Relaxed structures: amorphous In61Zn28Sn11 oxide

A learned potential made each cell by melting and quenching, and DFT then relaxed it at 0 K.

A cell of the glass, with its volume free (In26O61Sn5Zn12), relaxed in r2SCAN+rVV10:
104
Lattice="11.0037 0 0 0 11.0037 0 0 0 11.0037" pbc="T T T"
Zn 6.01 8.912 0.025
Zn 7.833 2.279 0.125
O 1.37 0.117 0.197
Zn 5.041 0.872 0.268
O 4.936 4.775 0.348
O 9.429 9.454 0.294
O 9.011 6.446 0.73
O 0.817 5.536 0.803
In 2.857 9.261 1.042
Zn 10.869 1.242 1.102
O 7.301 3.849 1.188
O 3.996 7.574 1.387
O 10.43 3.147 1.471
Zn 1.548 3.782 1.504
O 0.955 8.487 1.558
O 7.039 8.543 1.655
O 4.688 1.991 1.752
O 7.966 1.027 2.01
Sn 5.389 3.944 2.081
In 8.823 10.066 2.228
In 10.929 6.653 2.299
In 7.68 6.518 2.386
O 3.321 4.64 2.547
In 8.569 3.178 2.653
O 10.675 0.195 2.83
O 2.734 10.309 2.916
O 1.727 2.401 3.023
O 5.807 5.748 2.979
O 9.279 5.27 3.07
In 3.606 6.693 3.198
In 3.487 1.208 3.272
O 9.9 8.285 3.273
Zn 6.182 9.038 3.346
Zn 6.664 1.037 3.405
In 0.753 9.493 3.464
O 6.439 3.066 3.59
O 0.901 5.77 4.049
O 7.867 9.812 4.121
O 5.196 10.799 4.084
O 4.881 8.031 4.299
In 0.315 1.635 4.376
O 9.503 2.86 4.415
In 2.501 4.088 4.399
O 7.611 7.101 4.417
O 2.192 8.112 4.385
O 3.895 2.525 4.875
In 10.099 4.834 5.012
In 3.553 9.602 5.029
In 5.89 6.274 5.115
O 3.835 5.546 5.222
Sn 8.949 8.391 5.223
O 7.276 1.163 5.286
Zn 5.767 2.683 5.45
O 2.1 0.297 5.527
O 0.898 3.456 5.508
O 10.95 9.177 5.637
In 0.932 7.18 5.787
O 10.214 0.89 5.964
O 9.891 6.697 5.956
In 6.346 10.473 6.061
Sn 8.687 2.208 6.216
O 7.178 3.677 6.35
Zn 3.257 1.635 6.602
O 7.612 8.94 6.711
O 5.139 1.082 6.874
O 4.59 9.318 6.874
O 9.707 3.808 7.037
In 0.521 10.783 7.093
O 5.801 6.169 7.154
O 1.731 6.067 7.315
In 3.845 5.345 7.375
In 0.874 3.884 7.562
O 2.962 3.36 7.655
O 8.149 1.364 8.016
Zn 6.575 7.825 8.056
In 7.45 4.73 8.156
O 2.34 10.802 8.334
O 0.591 1.853 8.381
In 6.04 1.826 8.532
O 5.593 3.826 8.679
O 10.401 10.163 8.704
In 3.785 9.337 8.848
O 7.895 6.568 8.895
Zn 9.815 2.437 8.984
O 0.209 4.663 9.332
O 3.314 5.666 9.418
O 5.158 7.874 9.516
In 8.589 10.84 9.531
O 10.67 7.544 9.637
O 7.442 9.111 9.601
Sn 2.034 1.292 9.697
O 4.072 1.583 9.663
O 8.517 3.699 9.722
In 1.367 6.361 9.687
In 3.875 3.7 9.956
O 2.251 8.388 10.004
Sn 8.805 7.726 10.2
O 6.727 0.907 10.283
In 0.382 9.387 10.399
O 9.571 1.316 10.633
O 2.094 2.947 10.831
Zn 4.45 6.559 10.793
O 4.427 10.095 10.926
In 9.959 4.604 10.989

A cell of the glass, with its volume free (In26O61Sn5Zn12), relaxed in r2SCAN+rVV10:
104
Lattice="11.2619 0 0 0 11.2619 0 0 0 11.2619" pbc="T T T"
O 10.942 1.726 0.009
In 2.225 6.573 0.007
O 8.893 7.091 0.11
In 9.196 0.593 0.463
O 4.125 5.362 0.452
In 6.177 2.049 0.644
O 10.188 4.404 0.656
O 1.67 3.425 1.039
Zn 0.136 9.85 0.99
Zn 3.625 3.519 1.056
O 0.617 6.694 1.359
In 8.297 4.202 1.462
Sn 5.325 6.778 1.495
O 1.865 11.003 1.473
O 8.155 2.077 1.641
Zn 3.425 9.612 1.618
O 3.432 7.644 1.731
In 0.731 1.587 1.904
O 10.516 0.084 2.072
O 6.963 5.72 2.072
In 8.284 7.523 2.055
O 5.124 3.023 2.23
In 0.387 4.758 2.173
O 6.363 8.33 2.452
O 9.933 8.772 2.479
O 7.773 10.807 2.94
O 9.662 6.046 3.054
O 11.062 3.089 3.206
In 11.246 7.472 3.346
O 4.033 10.248 3.293
O 4.667 6.053 3.455
In 7.879 1.615 3.644
O 1.693 8.728 3.649
O 7.831 3.754 3.697
In 5.784 4.275 3.719
O 1.485 5.873 3.715
Sn 3.027 7.171 3.702
O 1.834 1.564 3.848
In 6.012 10.192 3.776
In 9.694 10.413 3.768
In 2.241 10.85 4.17
Zn 9.137 4.909 4.506
O 9.527 1.124 4.746
O 6.25 0.991 4.776
Sn 0.73 2.781 4.986
O 0.173 10.41 5.065
O 10.75 4.326 5.528
O 11.153 7.307 5.599
O 5.627 3.777 5.748
Zn 0.978 5.699 5.689
O 2.994 7.51 5.683
O 8.96 9.449 5.741
O 2.079 4.142 5.772
O 5.49 9.681 5.764
In 1.287 8.889 6.123
O 8.607 5.472 6.313
O 2.514 10.645 6.284
In 9.953 0.114 6.501
In 9.207 7.454 6.516
In 6.455 1.908 6.602
O 11.225 1.967 6.683
In 4.844 7.815 6.7
In 3.819 4.008 6.867
O 7.052 7.619 6.898
Zn 6.771 5.267 7.041
In 7.209 9.708 6.968
O 3.272 1.912 7.089
Zn 4.247 10.909 7.098
In 9.713 3.666 7.188
O 4.843 5.874 7.303
O 8.006 0.372 7.352
O 7.707 3.231 7.597
In 1.446 0.989 7.862
O 1.139 8.553 8.13
O 5.488 0.827 8.164
O 4.504 9.215 8.216
O 11.006 10.956 8.223
O 9.61 7.929 8.547
O 4.603 3.837 8.848
O 7.089 5.679 9.002
Zn 7.164 0.267 9.123
O 7.164 9.476 9.139
In 3.857 1.971 9.157
O 9.89 3.742 9.205
O 2.649 0.01 9.28
O 1.659 2.625 9.255
Sn 10.908 9.267 9.325
In 2.765 9.081 9.394
Zn 7.898 3.913 9.476
In 4.996 5.726 9.627
O 3.349 7.068 9.655
In 7.821 7.512 9.66
Zn 5.507 9.246 10.092
O 0.771 5.417 10.204
Sn 0.266 3.452 10.415
O 1.053 8.775 10.784
O 7.251 0.56 10.932
O 5.936 7.411 10.887
O 9.917 10.056 10.863
O 6.982 3.788 11.101
Zn 10.538 6.267 11.096
O 4.032 9.848 11.09
Zn 2.93 0.28 11.209
O 4.157 1.83 11.236

A cell of the glass, with its volume free (In26O61Sn5Zn12), relaxed in r2SCAN+rVV10:
104
Lattice="11.0126 0 0 0 11.0126 0 0 0 11.0126" pbc="T T T"
O 10.006 3.448 0.372
O 0.787 1.419 0.459
O 4.185 4.002 0.63
Zn 1.155 3.202 0.753
In 4.855 6.066 0.825
O 3.657 10.073 0.83
O 6.591 10.741 0.842
O 5.62 8.036 0.992
Zn 10.953 8.378 1.012
In 7.569 8.883 1.045
In 6.252 3.157 1.106
In 1.755 10.788 1.234
Sn 9.872 1.628 1.293
Zn 9.613 5.113 1.286
O 6.708 5.197 1.33
Zn 1.78 5.976 1.419
O 5.075 1.772 2.049
O 7.953 2.03 2.101
In 3.972 8.649 2.319
O 1.65 8.852 2.266
O 10.524 10.947 2.305
O 1.909 3.991 2.374
O 9.529 8.03 2.443
O 0.16 5.826 2.509
O 3.395 6.564 2.597
In 3.583 2.947 2.683
In 6.41 0.418 2.847
O 2.352 1.043 2.966
O 8.806 4.972 3.055
O 10.415 2.495 3.196
O 7.493 9.637 3.176
Zn 9.417 9.734 3.42
In 6.92 5.656 3.496
O 5.026 4.416 3.652
O 4.851 10.011 3.753
Sn 9.912 6.676 3.898
O 5.542 7.144 3.879
In 0.629 4.072 4.026
In 0.481 0.771 4.137
In 8.501 2.859 4.107
Zn 1.564 8.622 4.152
Sn 3.88 6.045 4.527
In 3.519 0.411 4.628
O 6.613 1.764 4.554
In 6.513 8.686 4.869
O 8.158 7.044 4.96
O 10.087 10.464 5.045
O 3.789 2.51 5.081
O 0.119 7.767 5.114
O 1.811 10.299 5.173
O 7.387 4.37 5.282
O 2.157 5.065 5.254
O 10.364 5.204 5.311
O 2.954 7.67 5.301
O 1.101 2.4 5.362
Sn 5.601 3.366 5.427
O 9.175 2.106 5.941
O 4.753 5.158 6.208
O 7.325 9.987 6.274
Zn 8.974 0.111 6.505
Zn 0.142 9.603 6.549
In 8.721 5.657 6.639
In 1.121 6.532 6.615
O 4.146 10.983 6.552
In 2.5 3.431 6.674
O 5.442 8.184 6.717
Zn 10.882 2.14 6.939
In 3.361 9.12 6.85
In 6.018 0.37 7.209
O 6.029 2.552 7.21
Zn 8.021 2.598 7.452
O 10.851 0.332 7.603
O 1.437 8.529 7.553
O 0.698 3.593 7.829
In 4.764 6.611 7.849
Zn 7.337 8.726 7.86
O 10.47 6.206 7.952
O 7.941 0.781 8.095
O 2.674 6.119 8.119
O 9.574 9.032 8.146
O 8.67 4.17 8.241
O 7.758 6.787 8.236
O 3.479 3.227 8.469
O 3.891 8.577 8.903
Zn 5.086 2.498 9.048
O 5.281 0.565 9.248
In 10.596 4.443 9.364
Sn 9.568 7.437 9.384
In 10.446 10.536 9.467
O 5.316 5.607 9.576
In 1.994 7.966 9.609
O 6.89 9.372 9.61
In 7.3 4.988 9.655
In 3.114 4.767 9.786
In 7.293 0.567 10.069
O 6.732 2.906 10.117
In 4.968 9.702 10.335
O 9.012 5.79 10.529
O 0.276 7.153 10.461
O 1.011 9.712 10.539
O 1.25 4.661 10.614
O 9.246 0.713 10.65
O 9.26 8.811 10.904
O 3.009 6.66 11.007

A cell of the glass, with its volume free (In26O59Sn4Zn12), relaxed in r2SCAN+rVV10:
101
Lattice="10.8822 0 0 0 10.8822 0 0 0 10.8822" pbc="T T T"
In 9.707 2.823 0.015
O 7.316 6.246 0.077
O 2.536 10.478 0.153
O 10.493 10.763 0.171
O 2.063 7.478 0.29
Sn 8.32 10.801 0.443
In 0.855 9.119 0.571
O 5.611 3.334 0.727
O 4.36 5.852 0.719
In 1.732 1.379 0.792
Zn 8.827 7.265 0.777
O 6.347 10.758 0.96
O 8.256 1.887 1.141
O 1.388 5.004 1.29
Zn 6.161 5.323 1.291
In 3.425 4.161 1.358
O 0.166 2.475 1.573
In 5.068 9.208 1.607
In 5.437 1.527 1.847
O 3.347 2.241 2.073
In 2.145 6.742 2.301
O 8.901 10.283 2.273
O 9.21 7.035 2.644
O 6.396 8.008 2.685
O 3.687 8.074 2.744
O 0.95 8.443 2.71
O 1.499 0.221 2.752
In 0.09 4.213 2.761
O 4.459 10.797 2.93
Zn 10.542 0.032 3.095
Zn 8.379 2.198 3.098
O 6.288 5.175 3.245
O 3.514 5.348 3.306
O 9.054 4.003 3.366
In 8.192 8.728 3.37
Zn 2.479 1.688 3.732
O 6.479 1.829 3.659
Zn 8.146 5.646 3.693
In 2.648 9.601 3.848
In 5.044 6.876 3.896
O 0.873 5.812 4.082
O 1.147 3.085 4.199
O 9.625 1.325 4.41
Zn 5.822 3.553 4.384
In 10.791 7.585 4.536
O 9.989 9.498 4.575
In 5.588 0.024 4.726
O 3.97 2.951 4.965
In 2.481 4.533 4.962
O 4.383 9.196 5.081
O 7.354 9.778 5.053
O 8.72 6.853 5.225
O 2.534 0.523 5.35
O 1.635 8.499 5.576
In 10.79 2.558 5.81
Sn 9.068 10.792 5.809
O 5.714 6.988 5.911
O 6.603 4.227 6.001
O 3.277 5.826 6.337
In 7.44 8.024 6.492
O 5.281 0.823 6.608
Sn 3.557 1.832 6.636
O 7.936 1.261 6.725
Zn 9.365 5.663 6.72
O 10.758 0.65 6.818
O 1.788 3.084 6.79
Zn 4.553 8.454 6.794
O 9.566 3.816 6.877
In 1.596 10.153 6.869
Zn 7.732 3.131 7.075
In 5.189 5.204 7.09
O 10.728 6.976 7.128
In 1.865 6.993 7.272
O 8.752 9.491 7.371
O 4.2 3.381 7.941
O 6.095 9.115 7.939
In 6.835 0.216 8.126
O 2.735 0.605 8.082
O 8.134 6.752 8.201
O 3.152 8.457 8.156
O 0.556 9.492 8.621
In 9.784 8.157 8.695
In 1.923 3.547 8.806
O 5.209 6.311 8.807
O 6.906 3.64 8.88
In 10.501 0.446 8.956
O 1.919 5.639 9.039
In 3.796 10.246 9.411
O 8.467 0.811 9.468
O 5.332 0.915 9.464
Zn 8.036 5.11 9.505
In 6.561 7.77 9.599
O 0.511 2.204 9.672
Sn 5.188 2.901 9.668
In 3.581 6.884 9.955
O 9.795 4.737 10.232
O 3.182 2.982 10.382
O 8.142 8.928 10.429
Zn 0.56 5.885 10.534
O 4.806 8.667 10.483
O 10.413 7.546 10.591

A cell of the glass, with its volume free (In24O57Sn5Zn11), relaxed in r2SCAN+rVV10:
97
Lattice="10.6806 0 0 0 10.6806 0 0 0 10.6806" pbc="T T T"
Sn 10.427 1.326 0.104
In 7.052 9.883 0.056
Sn 2.719 3.828 0.239
O 6.846 4.664 0.194
In 10.079 5.648 0.332
O 3.781 5.684 0.443
O 5.375 8.71 0.533
Zn 9.958 8.719 0.47
O 1.685 1.954 0.566
O 6.633 1.163 0.976
O 1.06 4.623 1.009
In 7.837 3.078 1.093
O 2.405 8.734 1.426
O 0.186 10.475 1.49
In 5.368 4.826 1.645
O 8.274 9.116 1.617
O 4.035 0.487 1.673
O 10.405 7.245 1.808
O 9.463 1.964 1.859
O 8.982 4.88 1.988
O 3.634 3.672 2.12
In 2.022 0.644 2.232
In 4.295 8.902 2.3
In 8.272 7.087 2.41
O 6.249 6.579 2.463
In 10.621 3.72 2.697
In 1.632 7.201 2.678
O 6.436 3.32 2.825
In 5.717 1.275 2.892
In 9.217 10.527 2.902
O 1.476 2.344 3.557
O 1.488 5.134 3.566
O 3.61 7.277 3.555
O 5.217 10.015 3.787
O 2.415 10.199 3.894
O 7.542 0.537 3.953
Sn 3.037 3.678 3.987
Zn 5.518 6.373 4.222
O 8.464 8.466 4.163
O 4.344 2.105 4.393
O 9.729 3.275 4.589
O 0.785 7.722 4.577
O 10.299 0.462 4.775
Zn 6.157 3.758 4.781
O 4.389 4.784 5.025
In 6.797 9.424 5.049
In 3.815 0.302 5.269
Zn 8.534 1.56 5.254
O 7.061 5.51 5.256
In 1.133 9.693 5.419
Sn 0.564 2.249 5.515
In 0.96 5.737 5.479
Zn 3.49 7.621 5.487
O 5.5 7.812 5.602
Zn 9.495 7.788 5.622
O 1.977 3.757 5.821
O 7.212 2.736 6.044
Zn 8.564 4.403 6.103
O 9.823 5.97 6.336
O 1.91 1.024 6.387
O 3.108 9.28 6.438
O 5.592 10.62 6.43
O 2.499 6.349 6.755
In 6.43 6.63 7.042
O 0.189 8.743 6.969
O 8.402 0.598 7.109
O 10.238 3.15 7.091
In 3.55 4.317 7.19
O 8.28 8.224 7.207
Sn 6.481 1.412 7.496
O 4.874 2.682 7.634
O 7.689 5.129 7.945
In 4.493 9.475 8.08
O 4.884 5.538 8.226
In 1.452 7.516 8.215
In 9.619 9.891 8.211
Zn 2.058 1.445 8.355
Zn 9.134 2.185 8.351
In 9.032 6.635 8.374
Zn 0.38 3.973 8.646
O 5.945 8.016 8.573
O 0.196 0.993 8.819
O 2.255 3.508 8.848
O 7.355 2.379 9.03
In 6.121 4.037 9.036
O 0.269 5.887 9.001
O 5.9 0.102 9.085
O 3.173 8.107 9.149
O 3.161 0.16 9.298
O 0.447 8.829 9.6
In 4.772 7.045 9.967
O 9.782 3.213 10.114
O 8.923 10.576 10.093
Zn 2.202 9.412 10.33
O 4.557 3.152 10.414
O 8.737 7.137 10.365
In 4.669 1.126 10.472
